Relaxed crystal structures

ZnGeWO6 (P312), relaxed in r2SCAN:
{"group": "P312", "cell": {"a": 4.978, "c": 4.483}, "sites": [["Zn", "1a", 0, 0, 0], ["Ge", "1d", "1/3", "2/3", 0.5], ["W", "1f", "2/3", "1/3", 0.5], ["O", "6l", 0.3558, -0.0041, 0.2696]]}

ZnGeWO6 (P312), relaxed in r2SCAN:
{"group": "P312", "cell": {"a": 4.891, "c": 4.337}, "sites": [["W", "1a", 0, 0, 0], ["Ge", "1d", "1/3", "2/3", 0.5], ["Zn", "1f", "2/3", "1/3", 0.5], ["O", "6l", 0.3096, -0.0252, 0.2542]]}

ZnMo2O7 (Pa-3), relaxed in r2SCAN:
{"group": "Pa-3", "cell": {"a": 8.899}, "sites": [["Zn", "4a", 0, 0, 0], ["Mo", "8c", 0.378, 0.378, 0.378], ["O", "4b", 0.5, 0.5, 0.5], ["O", "24d", 0.4348, 0.1921, 0.39]]}

ZnTa2O6 (P321), relaxed in r2SCAN:
{"group": "P321", "cell": {"a": 8.795, "c": 4.639}, "sites": [["Zn", "3e", 0.3687, 0, 0], ["Ta", "1a", 0, 0, 0], ["Ta", "2d", "1/3", "2/3", 0.5091], ["Ta", "3f", 0.6934, 0, 0.5], ["O", "6g", 0.1068, 0.8922, 0.7623], ["O", "6g", 0.4211, 0.5362, 0.7305], ["O", "6g", 0.2254, 0.4445, 0.2763]]}

ZnTa2O6 (P321), relaxed in r2SCANh:
{"group": "P321", "cell": {"a": 8.779, "c": 4.633}, "sites": [["Zn", "3e", 0.3692, 0, 0], ["Ta", "1a", 0, 0, 0], ["Ta", "2d", "1/3", "2/3", 0.5093], ["Ta", "3f", 0.6937, 0, 0.5], ["O", "6g", 0.1066, 0.8922, 0.7625], ["O", "6g", 0.4207, 0.5359, 0.73], ["O", "6g", 0.2256, 0.4446, 0.277]]}

ZnTa2O6 (P-3), relaxed in r2SCAN:
{"group": "P-3", "cell": {"a": 5.185, "c": 4.473}, "sites": [["Zn", "1a", 0, 0, 0], ["Ta", "2d", "1/3", "2/3", 0.5301], ["O", "6g", 0.3483, -0.0045, 0.2647]]}
